Relaxed surfaces of HfSc8B12N2F (R3m)

Miller indices refer to the conventional cell with roughly a = 3.1 Å, c = 87.9 Å. A slab's termination, or an adsorbate's site, needn't be the most stable one. Unless it was free, the lattice is the bulk crystal's, which may come from another functional.

A (0001) slab (12 B, 1 F, 1 Hf, 2 N and 8 Sc atoms, net moment 0.8 μB), relaxed in PBEsol with the first 17 atoms held:
24
Lattice="3.1389 0 0 -1.5695 2.7184 0 0 0 42.145" pbc="T T F"
B 0 0 11.717
B 1.569 0.906 11.737
Sc 0 1.812 13.466
B 0 0 15.204
B 1.569 0.906 15.202
Sc 0 1.812 16.942
B 0 0 18.685
B 1.569 0.906 18.684
Hf 0 1.812 20.408
B 0 0 22.13
B 1.569 0.906 22.13
Sc 0 1.812 23.873
B 0 0 25.614
B 1.569 0.906 25.611
Sc 0 1.812 27.347
B 0 0 29.076
B 1.569 0.906 29.105
Sc 0 0 7.511
N 1.569 0.906 8.609
Sc 0 1.812 9.984
Sc 0 1.812 30.832
N 0 0 32.209
Sc 1.569 0.906 33.338
F 0 1.812 34.523
